Relaxed point defects in La2Ti2O7 (P21)

Each is one defect in a periodic cell, named by the atoms that it adds and removes. Nearby atoms may have rearranged, and its site needn't be the most stable one. Unless it was free, the lattice is the bulk crystal's, which may come from another functional.

Cu in place of one Ti atom (CuLa16O56Ti15, charge -3), loosely relaxed in r2SCAN:
88
Lattice="7.784 -5.5638 -0.0024 7.784 5.5638 -0.0024 -1.9456 0 12.9324" pbc="T T T"
O 3.02 -1.391 0.674
O 10.825 -1.326 0.765
O 6.671 -1.299 0.885
O 6.687 4.283 0.896
La 1.006 -0.037 0.99
La 8.791 -0.022 1.049
O 6.986 -3.983 1.151
O 6.95 1.608 1.191
O 2.769 1.503 1.326
O 10.54 1.48 1.361
La 4.825 0.222 1.459
La 12.596 0.273 1.455
Ti 10.695 3.092 2.23
Ti 6.849 -2.532 2.29
Ti 10.676 -2.538 2.272
Ti 6.838 3.074 2.313
O 4.908 -2.887 2.418
O 8.756 -2.063 2.469
O 4.878 2.8 2.47
O 8.763 3.546 2.497
O 3.508 -0.859 3.239
O 6.496 -0.719 3.49
O 11.109 -0.608 3.463
O 6.399 4.847 3.537
O 7.025 2.139 4.044
O 2.774 2.316 4.041
O 6.968 -3.422 4.056
O 10.526 2.182 4.086
Cu 2.509 0.352 4.307
Ti 6.741 -5.144 4.941
La 4.813 -2.177 4.873
Ti 6.812 0.413 4.909
Ti 10.725 0.437 4.903
La 4.819 3.152 4.968
O 8.796 0.155 5.125
O 0.807 0.189 5.235
La 8.794 3.327 5.229
La 8.791 -2.394 5.251
O 5.019 0.799 5.257
O 12.618 0.936 5.269
O 6.593 -1.059 6.247
O 10.994 -1.03 6.205
O 6.439 4.529 6.261
O 3.197 -1.242 6.367
O 7.006 -3.794 6.749
O 7.067 1.79 6.708
O 10.465 1.698 6.774
O 2.691 1.833 6.819
La 4.793 0.407 7.581
O 8.752 -1.914 7.707
La 12.627 0.443 7.682
O 8.726 3.643 7.685
La 0.992 0.486 7.92
O 4.875 -2.615 8.016
Ti 6.819 -2.358 8.02
Ti 2.926 -2.343 7.969
La 8.748 0.496 7.962
O 4.857 2.951 7.954
Ti 6.807 3.197 7.996
Ti 10.686 -2.365 8.075
O 10.829 -0.575 8.849
O 3.044 -0.585 8.87
O 6.632 -0.606 8.864
O 6.671 4.948 8.861
O 7.235 -3.464 9.427
O 7.195 2.098 9.416
O 2.51 2.143 9.513
O 10.27 2.109 9.463
O 0.969 0.02 10.448
O 4.851 0.73 10.433
O 12.649 0.742 10.396
O 8.741 0.026 10.459
Ti -0.999 0.298 10.599
Ti 6.754 0.292 10.613
Ti 10.705 0.296 10.646
Ti 2.926 0.266 10.67
La 8.784 3.022 11.416
La 8.794 -2.514 11.514
O 3.076 -1.266 11.575
O 10.865 -1.247 11.561
O 6.661 -1.173 11.733
O 6.65 4.391 11.701
La 4.843 -2.804 11.878
La 4.831 2.758 11.899
O 6.939 -4.053 12.012
O 6.925 1.51 12.022
O 10.587 1.459 12.139
O 2.797 1.449 12.156

Cu in place of one Ti atom (CuLa16O56Ti15, charge -1, atomic moments summing to 1.9 μB), loosely relaxed in r2SCAN:
88
Lattice="7.784 -5.5638 -0.0024 7.784 5.5638 -0.0024 -1.9456 0 12.9324" pbc="T T T"
O 3.023 -1.354 0.79
O 10.809 -1.36 0.783
O 6.694 -1.282 0.903
O 6.688 4.277 0.897
La 0.991 -0.036 1.021
La 8.784 -0.036 1.018
O 6.932 -3.967 1.189
O 6.944 1.598 1.184
La 4.83 0.235 1.427
La 12.608 0.227 1.427
O 2.767 1.482 1.372
O 10.551 1.497 1.356
Ti 6.837 -2.507 2.307
Ti 10.683 -2.538 2.253
Ti 10.688 3.029 2.263
Ti 6.836 3.057 2.3
O 4.857 -2.731 2.483
O 8.754 -2.077 2.523
O 4.863 2.819 2.482
O 8.753 3.494 2.526
O 3.301 -0.67 3.502
O 6.432 -0.7 3.532
O 11.087 -0.668 3.492
O 6.424 4.865 3.533
O 6.935 -3.418 4.061
O 6.948 2.139 4.056
O 2.791 2.175 4.089
O 10.568 2.167 4.083
Ti 6.79 -5.15 4.938
Ti 2.938 0.426 4.916
Ti 6.805 0.419 4.926
Ti 10.717 0.414 4.91
La 4.854 -2.301 4.99
O 0.971 0.217 5.049
O 8.756 0.184 5.05
La 4.855 3.258 4.986
La 8.754 -2.362 5.237
La 8.763 3.236 5.223
O 4.872 0.833 5.267
O 12.637 0.841 5.258
O 3.13 -1.018 6.211
O 6.584 -1.021 6.235
O 10.926 -1.023 6.215
O 6.578 4.533 6.227
O 7.038 -3.861 6.682
O 2.7 1.752 6.708
O 7.074 1.756 6.676
O 10.435 1.767 6.705
O 8.796 -1.961 7.66
La 4.884 0.407 7.734
La 12.682 0.52 7.732
O 8.745 3.651 7.671
O 4.813 -2.575 7.813
O 4.876 2.953 7.827
Cu 6.834 -2.323 7.92
Ti 2.9 -2.353 8.025
Ti 10.711 -2.358 8.018
La 8.758 0.446 7.953
La 0.956 0.541 7.99
Ti 6.835 3.199 7.996
O 10.87 -0.615 8.848
O 3.053 -0.613 8.863
O 6.678 -0.628 8.888
O 6.65 4.896 8.882
O 7.249 -3.554 9.431
O 2.579 2.119 9.444
O 7.192 2.073 9.389
O 10.312 2.112 9.434
O 8.774 0.028 10.445
O 4.868 0.712 10.415
O 12.65 0.742 10.405
O 0.993 0.05 10.468
Ti -1.007 0.342 10.598
Ti 6.779 0.261 10.602
Ti 2.934 0.253 10.684
Ti 10.708 0.257 10.669
La 8.776 -2.547 11.395
La 8.769 3.04 11.477
O 3.065 -1.267 11.615
O 10.855 -1.268 11.586
O 6.683 -1.188 11.735
O 6.683 4.403 11.727
La 4.839 -2.8 11.889
La 4.859 2.765 11.87
O 6.934 -4.053 12.05
O 6.942 1.502 12.02
O 2.81 1.449 12.146
O 10.589 1.44 12.143

Cu in place of one Ti atom (CuLa16O56Ti15, charge +1), loosely relaxed in r2SCAN:
88
Lattice="7.784 -5.5638 -0.0024 7.784 5.5638 -0.0024 -1.9456 0 12.9324" pbc="T T T"
O 11.052 -1.595 0.715
O 2.998 -1.251 0.821
O 6.765 -1.333 0.896
O 6.743 4.218 0.912
La 8.904 -0.137 0.978
La 0.913 -0.047 1.096
O 6.85 -4.033 1.179
O 7.053 1.509 1.191
O 10.583 1.535 1.276
La 4.977 0.094 1.421
La 12.623 0.117 1.408
O 9.127 -2.668 1.852
Cu 10.913 -2.621 2.226
Ti 6.694 -2.583 2.311
Ti 6.877 2.947 2.298
Ti 10.64 3.034 2.25
O 4.928 2.609 2.425
O 4.848 -2.65 2.454
O 8.769 3.48 2.532
O 8.524 -1.767 2.83
O 3.292 -0.631 3.449
O 6.342 -0.675 3.541
O 11.168 -0.555 3.458
O 6.413 4.835 3.519
O 2.807 2.153 3.916
O 6.935 -3.446 4.035
O 6.966 2.146 4.07
O 10.592 2.204 4.056
Ti 6.789 -5.176 4.908
Ti 2.949 0.433 4.87
Ti 6.803 0.401 4.934
Ti 10.729 0.432 4.886
La 4.845 3.26 4.931
La 4.849 -2.299 5.014
O 0.976 0.221 5.041
O 8.762 0.209 5.055
La 8.778 3.232 5.226
La 8.776 -2.377 5.268
O 4.862 0.854 5.275
O 12.67 0.854 5.28
O 3.141 -0.994 6.199
O 6.604 -1.03 6.229
O 10.934 -1.024 6.176
O 6.592 4.543 6.229
O 2.676 1.811 6.626
O 7.079 -3.792 6.699
O 7.06 1.758 6.693
O 10.484 1.785 6.696
O 8.776 -1.939 7.705
La 12.682 0.44 7.711
La 4.865 0.454 7.721
O 8.773 3.608 7.676
O 4.886 -2.572 7.836
O 4.878 2.991 7.826
La 8.784 0.477 7.94
Ti 2.923 -2.372 8.031
Ti 6.843 -2.373 8.012
Ti 10.719 -2.346 7.993
La 1.004 0.46 7.952
Ti 6.844 3.187 8.005
O 10.874 -0.616 8.817
O 3.072 -0.633 8.854
O 6.68 -0.637 8.852
O 6.706 4.915 8.882
O 7.199 -3.48 9.421
O 2.596 2.082 9.385
O 7.187 2.066 9.395
O 10.359 2.09 9.425
O 1.007 0.026 10.441
O 8.792 0.019 10.426
O 4.876 0.672 10.428
O 12.707 0.711 10.423
Ti 6.811 0.263 10.605
Ti -0.948 0.243 10.661
Ti 2.953 0.206 10.696
Ti 10.76 0.251 10.651
La 8.841 -2.549 11.333
O 10.911 -1.29 11.536
La 8.803 2.988 11.55
O 3.091 -1.296 11.653
O 6.739 -1.215 11.711
O 6.692 4.359 11.768
La 4.905 -2.839 11.873
La 4.869 2.711 11.881
O 6.963 1.456 12.021
O 7.045 -4.125 12.122
O 10.618 1.413 12.12
O 2.787 1.389 12.176

Cu in place of one Ti atom (CuLa16O56Ti15, charge +3), loosely relaxed in r2SCAN:
88
Lattice="7.784 -5.5638 -0.0024 7.784 5.5638 -0.0024 -1.9456 0 12.9324" pbc="T T T"
O 10.614 -2.189 0.702
O 3.032 -1.259 0.811
O 6.728 -1.21 0.935
O 6.677 4.346 0.922
La 0.968 -0.005 1.023
La 8.748 0.056 1.057
O 7.028 -3.883 1.226
O 10.423 -3.486 1.21
O 6.918 1.649 1.203
O 10.623 1.543 1.259
La 4.885 0.29 1.45
La 12.777 0.419 1.561
Ti 10.737 3.062 2.236
Ti 6.897 3.132 2.334
O 4.889 -2.727 2.449
Ti 6.889 -2.414 2.361
O 8.757 3.477 2.489
Cu 10.705 -2.329 2.628
O 4.775 2.704 2.585
O 8.785 -1.89 2.682
O 11.139 -0.657 3.391
O 3.294 -0.592 3.432
O 6.452 4.832 3.538
O 6.431 -0.731 3.569
O 6.932 -3.44 4.04
O 6.908 2.137 4.027
O 10.597 2.164 4.026
O 2.775 2.261 4.176
Ti 6.832 -5.153 4.947
Ti 2.938 0.383 4.941
La 4.873 -2.34 4.998
O 0.975 0.183 5.03
O 8.754 0.252 5.042
Ti 6.765 0.433 4.969
Ti 10.689 0.476 5.001
La 4.89 3.274 5.041
O 12.63 0.77 5.233
La 8.755 3.197 5.207
La 8.697 -2.289 5.257
O 4.861 0.81 5.289
O 3.11 -1.044 6.175
O 10.86 -1.032 6.203
O 6.603 -1.02 6.265
O 6.635 4.555 6.254
O 10.483 1.708 6.64
O 2.662 1.764 6.593
O 7.033 -3.808 6.652
O 7.036 1.755 6.656
O 8.743 -1.968 7.73
O 8.771 3.552 7.666
O 4.851 -2.583 7.78
La 4.862 0.472 7.787
La 12.659 0.456 7.777
O 4.859 3.011 7.766
La 0.967 0.44 7.931
Ti 2.904 -2.365 8.037
Ti 6.795 -2.357 7.976
Ti 10.696 -2.325 7.964
La 8.749 0.489 7.99
Ti 6.831 3.189 7.995
O 3.053 -0.662 8.846
O 6.664 -0.682 8.912
O 10.831 -0.663 8.869
O 6.688 4.888 8.88
O 2.606 2.042 9.32
O 7.118 -3.525 9.352
O 7.112 2.041 9.368
O 10.399 2.063 9.405
O 0.984 0.084 10.413
O 12.667 0.647 10.441
O 4.847 0.678 10.434
O 8.764 0.139 10.454
Ti -0.994 0.213 10.645
Ti 2.931 0.199 10.703
Ti 10.724 0.24 10.723
Ti 6.769 0.285 10.656
La 8.769 -2.619 11.077
O 3.061 -1.322 11.616
O 10.735 -1.314 11.606
La 8.796 2.951 11.571
O 6.761 -1.168 11.776
O 6.704 4.351 11.784
La 4.916 -2.787 11.898
La 4.791 2.773 11.898
O 7.005 -4.096 12.026
O 2.746 1.42 12.129
O 6.888 1.505 12.059
O 10.673 1.418 12.186

Cu in place of one Ti atom (CuLa16O56Ti15, charge -2, atomic moments summing to 1 μB), loosely relaxed in r2SCAN:
88
Lattice="7.784 -5.5638 -0.0024 7.784 5.5638 -0.0024 -1.9456 0 12.9324" pbc="T T T"
O 3.052 -1.343 0.795
O 10.812 -1.346 0.788
O 6.69 -1.284 0.901
O 6.668 4.293 0.899
La 0.994 -0.05 1.011
La 8.779 -0.032 0.998
O 6.937 -3.964 1.222
O 6.951 1.613 1.183
La 4.842 0.251 1.439
O 2.77 1.495 1.379
O 10.543 1.504 1.362
La 12.618 0.247 1.47
Ti 6.851 -2.488 2.321
Ti 10.688 -2.525 2.258
Ti 10.703 3.039 2.262
Ti 6.847 3.073 2.3
O 4.854 -2.746 2.493
O 8.749 -2.055 2.525
O 4.857 2.828 2.479
O 8.752 3.504 2.522
O 3.298 -0.654 3.494
O 6.398 -0.664 3.473
O 11.105 -0.647 3.482
O 6.418 4.903 3.535
O 6.937 -3.38 4.084
O 2.77 2.201 4.092
O 6.943 2.19 4.054
O 10.568 2.192 4.084
Ti 2.94 0.447 4.91
Ti 6.805 0.426 4.89
Ti 10.712 0.432 4.907
Ti 6.797 -5.123 4.965
La 4.858 -2.287 5
O 0.963 0.23 5.041
O 8.756 0.183 4.986
La 4.851 3.276 4.978
O 4.855 0.868 5.236
La 8.762 3.249 5.235
La 8.751 -2.356 5.284
O 12.634 0.867 5.263
O 3.123 -1.003 6.193
O 10.94 -0.999 6.197
O 6.573 -0.947 6.152
O 6.568 4.541 6.221
O 7.032 -3.869 6.709
O 2.699 1.744 6.708
O 7.092 1.763 6.661
O 10.38 1.753 6.688
O 8.853 -1.953 7.661
La 4.892 0.398 7.708
La 12.675 0.525 7.728
O 8.732 3.67 7.666
O 4.752 -2.586 7.765
O 4.884 2.941 7.801
Ti 2.89 -2.361 8.022
Ti 10.696 -2.361 8.029
Cu 6.81 -2.348 7.963
La 8.748 0.422 7.955
La 0.955 0.539 8.013
Ti 6.828 3.191 7.993
O 10.89 -0.617 8.846
O 6.666 -0.651 8.881
O 3.068 -0.62 8.85
O 6.63 4.879 8.885
O 7.189 2.05 9.375
O 10.302 2.096 9.428
O 2.578 2.096 9.452
O 7.332 -3.672 9.559
O 8.774 -0.002 10.435
O 4.878 0.71 10.405
O 12.65 0.744 10.412
O 1.031 -0.075 10.492
Ti 6.762 0.243 10.587
Ti -1.001 0.366 10.586
Ti 2.931 0.222 10.688
Ti 10.697 0.243 10.672
La 8.765 -2.572 11.407
La 8.753 3.064 11.475
O 3.105 -1.304 11.605
O 10.855 -1.298 11.559
O 6.677 -1.206 11.727
O 6.693 4.375 11.758
La 4.845 -2.835 11.926
La 4.88 2.77 11.868
O 6.949 1.481 12.009
O 6.935 -4.08 12.098
O 2.815 1.425 12.148
O 10.583 1.415 12.153

Cu in place of one Ti atom (CuLa16O56Ti15, atomic moments summing to 1 μB), loosely relaxed in r2SCAN:
88
Lattice="7.784 -5.5638 -0.0024 7.784 5.5638 -0.0024 -1.9456 0 12.9324" pbc="T T T"
O 10.806 -1.361 0.787
O 3.012 -1.349 0.79
O 6.694 -1.288 0.909
O 6.693 4.263 0.888
La 0.982 -0.028 1.054
La 8.783 -0.048 1.052
O 6.924 -3.974 1.189
O 6.941 1.58 1.173
O 10.554 1.513 1.315
La 4.826 0.223 1.411
La 12.599 0.214 1.389
O 2.769 1.48 1.36
Ti 10.684 -2.544 2.249
Ti 6.822 -2.516 2.303
Ti 6.828 3.034 2.279
Ti 10.679 3.026 2.261
O 4.853 -2.713 2.483
O 8.756 -2.097 2.525
O 4.87 2.82 2.481
O 8.748 3.487 2.528
O 3.274 -0.67 3.51
O 11.08 -0.668 3.495
O 6.435 4.849 3.522
O 6.464 -0.721 3.577
O 6.955 2.118 4.05
O 6.925 -3.421 4.073
O 2.811 2.171 4.087
O 10.564 2.161 4.074
Ti 6.774 -5.162 4.888
Ti 2.935 0.427 4.924
Ti 6.82 0.439 4.936
Ti 10.725 0.418 4.909
La 4.839 -2.286 4.993
La 4.856 3.244 4.992
O 8.762 0.185 5.083
O 0.956 0.258 5.079
La 8.767 -2.347 5.193
La 8.777 3.245 5.22
O 4.884 0.807 5.279
O 12.651 0.854 5.256
O 3.105 -1.012 6.217
O 10.948 -1.022 6.216
O 6.58 4.58 6.238
O 6.58 -1.043 6.304
O 2.722 1.754 6.709
O 7.07 1.776 6.66
O 10.434 1.771 6.705
O 7.028 -3.769 6.75
O 8.829 -1.926 7.618
La 4.869 0.399 7.744
La 12.681 0.533 7.74
O 8.733 3.648 7.675
O 4.781 -2.56 7.798
O 4.886 2.962 7.819
Cu 6.85 -2.296 7.894
La 8.771 0.462 7.945
Ti 2.883 -2.347 8.03
Ti 10.733 -2.35 8.007
La 0.97 0.543 7.979
Ti 6.833 3.199 7.995
O 6.68 -0.715 8.892
O 3.028 -0.603 8.87
O 10.871 -0.604 8.851
O 6.661 4.901 8.893
O 7.239 -3.462 9.366
O 7.157 2.023 9.36
O 2.595 2.138 9.44
O 10.31 2.114 9.441
O 8.769 0.042 10.448
O 4.871 0.679 10.404
O 12.653 0.733 10.4
O 0.966 0.145 10.455
Ti 6.799 0.247 10.621
Ti -1.006 0.279 10.629
Ti 10.729 0.247 10.658
Ti 2.941 0.255 10.679
La 8.783 -2.561 11.413
La 8.794 2.976 11.528
O 3.038 -1.263 11.615
O 10.854 -1.266 11.596
O 6.693 4.378 11.734
O 6.693 -1.195 11.753
La 4.843 -2.795 11.874
La 4.845 2.745 11.865
O 6.918 -4.053 12.023
O 6.928 1.479 12.021
O 2.819 1.447 12.144
O 10.603 1.439 12.14

Cu in place of one Ti atom (CuLa16O56Ti15, charge +2, atomic moments summing to 0.9 μB), loosely relaxed in r2SCAN:
88
Lattice="7.784 -5.5638 -0.0024 7.784 5.5638 -0.0024 -1.9456 0 12.9324" pbc="T T T"
O 10.99 -1.701 0.733
O 2.988 -1.251 0.824
O 6.759 -1.318 0.901
La 8.838 -0.019 0.947
O 6.706 4.242 0.919
La 0.903 -0.051 1.061
O 6.876 -4.003 1.198
O 7.028 1.542 1.16
O 10.574 1.54 1.275
La 4.959 0.109 1.371
La 12.63 0.198 1.435
O 9.226 -2.624 1.824
Cu 10.982 -2.665 2.284
Ti 6.64 -2.555 2.323
Ti 6.877 2.974 2.302
Ti 10.621 3.047 2.257
O 4.822 -2.704 2.447
O 4.951 2.545 2.469
O 8.755 3.481 2.522
O 8.573 -1.815 2.76
O 11.178 -0.571 3.449
O 3.296 -0.659 3.452
O 6.366 -0.717 3.529
O 6.41 4.823 3.523
O 2.817 2.145 3.924
O 6.949 -3.436 4.023
O 6.981 2.124 4.055
O 10.583 2.19 4.053
Ti 6.797 -5.178 4.907
Ti 2.95 0.406 4.877
Ti 6.808 0.387 4.921
Ti 10.736 0.42 4.876
La 4.847 -2.312 5.037
O 0.979 0.214 5.029
O 8.766 0.186 5.042
La 4.873 3.241 4.976
La 8.774 3.215 5.236
La 8.776 -2.373 5.286
O 4.87 0.825 5.268
O 12.672 0.848 5.273
O 3.129 -1.002 6.203
O 6.617 -1.04 6.23
O 10.934 -1.027 6.186
O 6.605 4.545 6.232
O 2.679 1.805 6.611
O 7.078 -3.793 6.684
O 7.061 1.755 6.678
O 10.484 1.777 6.7
O 8.776 -1.952 7.715
La 4.866 0.446 7.721
La 12.67 0.436 7.716
O 8.771 3.596 7.687
O 4.882 -2.573 7.821
O 4.876 2.985 7.803
La 0.996 0.452 7.943
La 8.784 0.47 7.94
Ti 2.917 -2.377 8.039
Ti 6.831 -2.374 7.995
Ti 10.721 -2.348 7.989
Ti 6.841 3.183 7.999
O 6.676 -0.65 8.861
O 3.069 -0.64 8.858
O 10.876 -0.643 8.856
O 6.694 4.905 8.881
O 7.173 -3.493 9.407
O 2.6 2.076 9.382
O 7.169 2.054 9.384
O 10.373 2.084 9.436
O 0.997 0.031 10.434
O 8.782 0.054 10.421
O 4.866 0.683 10.424
O 12.688 0.688 10.448
Ti -0.969 0.245 10.648
Ti 6.793 0.286 10.593
Ti 2.942 0.215 10.691
Ti 10.731 0.264 10.678
La 8.797 -2.568 11.246
La 8.796 3.003 11.54
O 10.821 -1.267 11.626
O 3.08 -1.273 11.675
O 6.74 -1.181 11.725
O 6.683 4.367 11.772
La 4.905 -2.815 11.865
La 4.832 2.749 11.858
O 6.94 1.493 12.01
O 7.032 -4.112 12.102
O 10.619 1.434 12.143
O 2.764 1.41 12.162

Fe in place of one Ti atom (FeLa16O56Ti15, charge -2, atomic moments summing to 3.9 μB), loosely relaxed in r2SCAN:
88
Lattice="7.784 -5.5638 -0.0024 7.784 5.5638 -0.0024 -1.9456 0 12.9324" pbc="T T T"
O 3.037 -1.349 0.789
O 10.819 -1.35 0.781
O 6.691 -1.272 0.903
O 6.678 4.29 0.907
La 0.993 -0.037 1.01
La 8.786 -0.022 1.012
O 6.942 -3.96 1.199
O 6.95 1.61 1.198
La 4.843 0.255 1.441
O 2.766 1.494 1.369
O 10.551 1.502 1.369
La 12.623 0.25 1.469
Ti 6.859 -2.493 2.312
Ti 10.698 -2.527 2.253
Ti 10.708 3.04 2.263
Ti 6.85 3.079 2.322
O 4.859 -2.746 2.482
O 8.754 -2.064 2.52
O 4.854 2.812 2.48
O 8.755 3.499 2.524
O 3.325 -0.665 3.489
O 6.42 -0.7 3.514
O 11.092 -0.668 3.485
O 6.406 4.853 3.529
O 6.947 -3.413 4.046
O 6.95 2.145 4.059
O 2.783 2.177 4.083
O 10.567 2.176 4.082
Ti 2.937 0.424 4.913
Ti 6.806 0.402 4.926
Ti 10.721 0.418 4.909
Ti 6.812 -5.136 4.97
La 4.864 -2.304 4.983
O 0.981 0.186 5.007
O 8.757 0.173 5.022
La 4.86 3.253 4.983
O 12.627 0.845 5.246
La 8.763 3.221 5.233
La 8.754 -2.364 5.254
O 4.873 0.829 5.255
O 3.125 -1.029 6.19
O 6.593 -1.015 6.206
O 10.953 -1.019 6.197
O 6.573 4.51 6.207
O 7.045 -3.924 6.614
O 2.705 1.726 6.698
O 7.082 1.74 6.687
O 10.387 1.743 6.695
O 8.859 -1.975 7.647
La 4.868 0.401 7.725
La 12.674 0.534 7.722
O 8.727 3.667 7.652
O 4.751 -2.577 7.792
O 4.89 2.941 7.808
Ti 2.891 -2.363 8.017
Fe 6.814 -2.376 8.004
Ti 10.698 -2.351 8.019
La 8.747 0.412 7.958
La 0.952 0.535 8.001
Ti 6.828 3.206 7.993
O 10.885 -0.612 8.849
O 3.041 -0.609 8.854
O 6.662 -0.563 8.898
O 6.636 4.911 8.872
O 2.573 2.108 9.447
O 7.201 2.108 9.407
O 10.294 2.102 9.435
O 7.253 -3.584 9.492
O 4.855 0.73 10.431
O 12.648 0.753 10.412
O 0.996 0.005 10.476
O 8.776 0.026 10.454
Ti 6.769 0.272 10.592
Ti -1.005 0.363 10.595
Ti 2.929 0.254 10.677
Ti 10.703 0.263 10.674
La 8.774 -2.544 11.42
La 8.757 3.065 11.449
O 3.082 -1.272 11.602
O 10.858 -1.275 11.572
O 6.674 -1.181 11.737
O 6.68 4.404 11.741
La 4.839 -2.813 11.908
La 4.867 2.775 11.892
O 6.947 1.515 12.032
O 6.937 -4.056 12.074
O 2.801 1.443 12.155
O 10.579 1.439 12.152

Fe in place of one Ti atom (FeLa16O56Ti15, atomic moments summing to 3.9 μB), loosely relaxed in r2SCAN:
88
Lattice="7.784 -5.5638 -0.0024 7.784 5.5638 -0.0024 -1.9456 0 12.9324" pbc="T T T"
O 10.82 -1.353 0.784
O 3.022 -1.345 0.792
O 6.692 -1.287 0.908
O 6.697 4.259 0.891
La 8.778 -0.05 1.057
La 0.99 -0.033 1.056
O 6.94 -3.975 1.197
O 6.942 1.582 1.183
O 2.777 1.5 1.333
O 10.562 1.518 1.301
La 4.832 0.216 1.434
La 12.625 0.218 1.411
Ti 10.699 -2.541 2.25
Ti 6.836 -2.515 2.307
Ti 6.838 3.04 2.288
Ti 10.694 3.026 2.257
O 4.86 -2.712 2.485
O 8.764 -2.089 2.526
O 4.871 2.826 2.484
O 8.752 3.487 2.527
O 3.281 -0.655 3.5
O 11.087 -0.656 3.488
O 6.433 4.856 3.526
O 6.465 -0.719 3.581
O 6.94 -3.41 4.07
O 6.955 2.116 4.055
O 2.811 2.177 4.082
O 10.57 2.178 4.072
Ti 6.775 -5.152 4.897
Ti 2.926 0.433 4.922
Ti 6.82 0.435 4.946
Ti 10.735 0.427 4.909
La 4.854 -2.276 4.996
La 4.86 3.232 4.998
O 8.765 0.186 5.081
O 0.954 0.255 5.077
La 8.773 -2.337 5.196
La 8.775 3.243 5.218
O 4.882 0.793 5.284
O 12.656 0.884 5.256
O 3.096 -1.013 6.201
O 10.995 -0.996 6.197
O 6.564 4.59 6.232
O 6.602 -1.048 6.324
O 7.028 -3.724 6.743
O 2.721 1.753 6.709
O 7.061 1.773 6.669
O 10.412 1.767 6.701
O 8.861 -1.912 7.612
La 4.849 0.428 7.748
La 12.656 0.516 7.733
O 8.72 3.651 7.658
O 4.757 -2.552 7.793
O 4.89 2.973 7.823
Fe 6.847 -2.306 7.93
La 8.776 0.468 7.949
Ti 2.885 -2.352 8.022
Ti 10.702 -2.343 8.014
La 0.962 0.516 7.96
Ti 6.826 3.198 8.002
O 10.869 -0.596 8.848
O 6.676 -0.721 8.883
O 3.011 -0.593 8.85
O 6.666 4.933 8.879
O 7.175 -3.372 9.32
O 7.155 2.036 9.372
O 2.574 2.132 9.438
O 10.308 2.111 9.437
O 0.952 0.155 10.441
O 4.866 0.66 10.398
O 12.655 0.717 10.399
O 8.761 0.052 10.452
Ti -1.007 0.225 10.649
Ti 6.79 0.236 10.631
Ti 2.923 0.238 10.668
Ti 10.731 0.232 10.656
La 8.789 -2.583 11.471
La 8.794 2.933 11.544
O 3.031 -1.287 11.586
O 10.852 -1.285 11.585
O 6.694 4.346 11.742
O 6.696 -1.207 11.755
La 4.853 -2.815 11.876
La 4.838 2.729 11.866
O 6.919 -4.075 12.01
O 6.913 1.462 12.03
O 2.825 1.42 12.148
O 10.609 1.419 12.144

Fe in place of one Ti atom (FeLa16O56Ti15, charge +2, atomic moments summing to 2 μB), loosely relaxed in r2SCAN:
88
Lattice="7.784 -5.5638 -0.0024 7.784 5.5638 -0.0024 -1.9456 0 12.9324" pbc="T T T"
O 3.043 -1.303 0.808
O 10.812 -1.427 0.872
O 6.692 -1.27 0.924
O 6.711 4.289 0.907
La 0.997 -0.004 1.064
La 8.78 -0.045 1.081
O 6.937 -3.97 1.18
O 6.933 1.609 1.214
O 10.578 1.53 1.283
La 12.627 0.189 1.42
La 4.843 0.285 1.497
O 2.731 1.622 1.451
Ti 10.726 3.03 2.236
Ti 6.807 -2.524 2.295
Fe 10.694 -2.485 2.328
Ti 6.912 3.082 2.317
O 4.877 -2.733 2.476
O 8.833 -2.088 2.526
O 4.755 2.843 2.467
O 8.755 3.472 2.518
O 3.311 -0.655 3.489
O 6.475 -0.718 3.549
O 11.021 -0.713 3.476
O 6.427 4.849 3.517
O 6.951 -3.42 4.048
O 2.794 2.198 4.024
O 6.906 2.158 4.044
O 10.586 2.168 4.049
Ti 6.809 -5.154 4.914
Ti 2.93 0.423 4.903
Ti 6.789 0.425 4.935
Ti 10.71 0.43 4.895
La 4.862 -2.309 4.991
O 0.971 0.209 5.039
La 4.844 3.269 4.963
O 8.754 0.252 5.056
La 8.767 -2.306 5.163
O 12.64 0.818 5.231
La 8.775 3.216 5.208
O 4.863 0.84 5.258
O 3.135 -1.001 6.202
O 6.587 -1.002 6.247
O 10.909 -0.998 6.213
O 6.591 4.556 6.229
O 7.026 -3.801 6.675
O 2.682 1.778 6.652
O 7.046 1.769 6.677
O 10.474 1.766 6.687
O 8.753 -1.963 7.655
La 12.63 0.437 7.72
La 4.862 0.453 7.733
O 8.757 3.601 7.663
O 4.859 -2.573 7.829
O 4.86 2.999 7.818
La 0.978 0.477 7.94
Ti 2.896 -2.369 8.026
Ti 6.824 -2.365 7.995
Ti 10.682 -2.356 8
La 8.756 0.475 7.952
Ti 6.826 3.194 8.001
O 3.04 -0.623 8.843
O 6.677 -0.652 8.882
O 10.822 -0.635 8.857
O 6.684 4.921 8.865
O 7.179 -3.483 9.388
O 2.554 2.099 9.403
O 7.154 2.068 9.385
O 10.344 2.094 9.42
O 0.977 0.066 10.437
O 8.759 0.075 10.445
O 4.857 0.685 10.416
O 12.654 0.686 10.408
Ti -1.017 0.243 10.636
Ti 6.768 0.263 10.646
Ti 2.944 0.223 10.682
Ti 10.728 0.242 10.683
La 8.779 -2.577 11.433
La 8.788 2.984 11.539
O 3.065 -1.303 11.586
O 10.818 -1.275 11.627
O 6.706 -1.196 11.759
O 6.689 4.361 11.75
La 4.864 -2.809 11.894
La 4.832 2.749 11.905
O 6.962 -4.093 12.034
O 6.915 1.48 12.043
O 10.607 1.422 12.141
O 2.777 1.41 12.152
